Relaxed structures: Fm-3m Pt(100) on Pnma Ir2Si(100)

4 cells of Pt(100) on 1 of Ir2Si(100), with [001] along [010]; the film is strained by +1.0% and −2.9% in the plane and +1.7% along its normal. The learned potential PET-MAD placed the film on the substrate, for up to three pairs of terminations. DFT then relaxed up to 6 Å on each side of the interface, with the rest of the substrate held and the rest of the film rigid, and the same atoms of each slab alone.

The interface (Ir20Pt24Si10), relaxed in r2SCAN+rVV10:
54
Lattice="3.9764 0 0 0 7.6457 0 0 0 38.4" pbc="T T F"
Ir 0.996 0.569 7.317
Si 0.997 2.973 7.373
Si 2.983 6.789 7.679
Ir 2.985 4.246 8.004
Ir 2.985 1.667 8.783
Ir 0.997 5.964 8.899
Si 0.994 0.666 9.781
Ir 0.995 3.304 9.806
Si 2.982 4.645 10.364
Ir 2.982 7.104 10.568
Ir 2.984 2.278 11.38
Ir 0.995 5.41 11.589
Ir 0.994 0.564 12.291
Si 0.994 3.05 12.528
Si 2.982 6.873 12.993
Ir 2.982 4.387 13.23
Ir 2.982 1.534 13.952
Ir 0.994 6.125 14.207
Ir 0.994 3.228 14.904
Si 0.994 0.806 15.183
Si 2.982 4.492 15.694
Ir 2.982 7.075 15.898
Ir 2.982 2.228 16.585
Ir 0.993 5.321 16.748
Ir 0.993 0.633 17.531
Si 2.981 6.883 18.287
Ir 2.981 4.226 18.446
Si 0.993 2.829 18.619
Ir 2.981 1.522 19.195
Ir 0.993 6.083 19.218
Pt 2.98 7.09 20.893
Pt 0.992 1.503 21.054
Pt 2.979 3.413 21.104
Pt 0.991 5.121 21.461
Pt 2.979 1.345 23.043
Pt 0.99 7.182 23.11
Pt 0.99 3.193 23.23
Pt 2.978 5.222 23.234
Pt 0.989 5.183 25.144
Pt 2.977 7.118 25.148
Pt 0.989 1.317 25.156
Pt 2.978 3.221 25.16
Pt 2.977 1.335 27.124
Pt 0.989 3.246 27.124
Pt 2.977 5.157 27.124
Pt 0.989 7.069 27.124
Pt 0.987 1.335 29.115
Pt 2.975 3.246 29.115
Pt 0.987 5.158 29.115
Pt 2.975 7.069 29.115
Pt 2.973 1.336 31.057
Pt 0.985 3.247 31.057
Pt 2.973 5.159 31.057
Pt 0.985 7.07 31.057

The strained slab of Fm-3m Pt(100) alone (Pt24), relaxed in r2SCAN+rVV10:
24
Lattice="3.9764 0 0 0 7.6457 0 0 0 23.04" pbc="T T F"
Pt 1.006 1.281 6.631
Pt 2.993 3.192 6.631
Pt 1.005 5.104 6.631
Pt 2.994 7.015 6.632
Pt 2.99 1.281 8.56
Pt 1.001 3.192 8.56
Pt 2.989 5.103 8.559
Pt 1.001 7.015 8.559
Pt 0.994 1.281 10.533
Pt 2.982 3.192 10.533
Pt 0.994 5.104 10.533
Pt 2.982 7.015 10.533
Pt 2.978 1.281 12.513
Pt 0.99 3.192 12.513
Pt 2.978 5.104 12.513
Pt 0.99 7.015 12.513
Pt 0.988 1.281 14.504
Pt 2.976 3.193 14.504
Pt 0.988 5.104 14.504
Pt 2.976 7.016 14.504
Pt 2.974 1.282 16.446
Pt 0.986 3.193 16.446
Pt 2.974 5.105 16.446
Pt 0.986 7.016 16.446

The interface (Ir20Pt24Si10), relaxed in r2SCAN+rVV10:
54
Lattice="3.9764 0 0 0 7.6457 0 0 0 38.4" pbc="T T F"
Ir 0.999 5.41 7.15
Si 2.984 6.745 7.45
Ir 0.99 0.421 7.915
Si 0.999 2.892 7.904
Ir 2.988 4.162 8.55
Ir 2.985 1.65 9.395
Ir 0.998 5.936 9.621
Si 0.995 0.639 10.373
Ir 0.995 3.295 10.409
Si 2.982 4.69 10.881
Ir 2.983 7.099 11.222
Ir 2.984 2.276 11.984
Ir 0.995 5.395 12.228
Ir 0.994 0.564 12.906
Si 0.994 3.05 13.144
Si 2.982 6.873 13.609
Ir 2.982 4.387 13.846
Ir 2.982 1.548 14.581
Ir 0.994 6.093 14.831
Ir 0.994 3.274 15.529
Si 0.994 0.797 15.719
Si 2.982 4.594 16.287
Ir 2.982 7.057 16.433
Ir 2.982 2.357 17.215
Ir 0.994 5.426 17.522
Ir 0.994 0.557 18.029
Si 0.994 2.939 18.8
Si 2.982 6.726 18.81
Ir 2.982 4.342 19.213
Ir 2.982 1.368 19.655
Pt 0.994 4.85 21.098
Pt 2.982 6.755 21.177
Pt 0.994 1.112 21.435
Pt 2.982 3.07 21.583
Pt 2.982 5.045 23.308
Pt 0.994 6.822 23.309
Pt 2.982 1.047 23.365
Pt 0.994 3.092 23.431
Pt 0.994 1.125 25.34
Pt 2.982 3.059 25.329
Pt 0.994 4.993 25.345
Pt 2.982 6.874 25.359
Pt 2.982 1.145 27.317
Pt 0.993 3.057 27.317
Pt 2.982 4.968 27.317
Pt 0.993 6.879 27.317
Pt 0.992 1.146 29.309
Pt 2.98 3.057 29.309
Pt 0.992 4.968 29.309
Pt 2.98 6.88 29.309
Pt 2.978 1.146 31.251
Pt 0.99 3.058 31.251
Pt 2.978 4.969 31.251
Pt 0.99 6.881 31.251

The interface (Ir20Pt24Si10), relaxed in r2SCAN+rVV10:
54
Lattice="3.9764 0 0 0 7.6457 0 0 0 38.4" pbc="T T F"
Ir 2.989 2.052 7.062
Si 0.998 3.178 7.839
Ir 0.998 0.497 7.999
Si 2.985 6.734 8.157
Ir 2.985 4.365 8.585
Ir 2.985 1.531 9.539
Ir 0.997 5.991 9.63
Ir 0.995 3.302 10.364
Si 0.995 0.639 10.537
Si 2.982 4.63 10.983
Ir 2.982 7.058 11.322
Ir 2.983 2.298 12.052
Ir 0.995 5.354 12.278
Ir 0.994 0.564 12.991
Si 0.994 3.05 13.229
Si 2.982 6.873 13.694
Ir 2.982 4.387 13.931
Ir 2.983 1.461 14.653
Ir 0.995 6.128 14.891
Ir 0.995 3.167 15.58
Si 0.995 0.827 16.043
Si 2.982 4.394 16.398
Ir 2.984 7.043 16.624
Ir 2.985 2.141 17.264
Ir 0.994 5.213 17.389
Ir 0.997 0.534 18.391
Ir 2.978 4.103 19.071
Si 2.988 6.967 19.079
Si 0.993 2.658 19.485
Ir 1.002 5.889 19.803
Pt 1.029 0.55 21.191
Pt 3.018 2.329 21.221
Pt 3.001 6.166 21.544
Pt 1.029 4.083 21.58
Pt 3.014 0.431 23.376
Pt 1.028 2.198 23.444
Pt 1.021 6.172 23.429
Pt 3.016 4.14 23.478
Pt 1.025 0.332 25.442
Pt 3.014 2.24 25.432
Pt 1.026 4.179 25.403
Pt 3.013 6.092 25.398
Pt 3.012 0.338 27.389
Pt 1.024 2.249 27.389
Pt 3.012 4.161 27.389
Pt 1.024 6.072 27.389
Pt 1.022 0.338 29.381
Pt 3.011 2.25 29.381
Pt 1.022 4.161 29.381
Pt 3.011 6.072 29.381
Pt 3.009 0.339 31.323
Pt 1.021 2.251 31.323
Pt 3.009 4.162 31.323
Pt 1.021 6.073 31.323
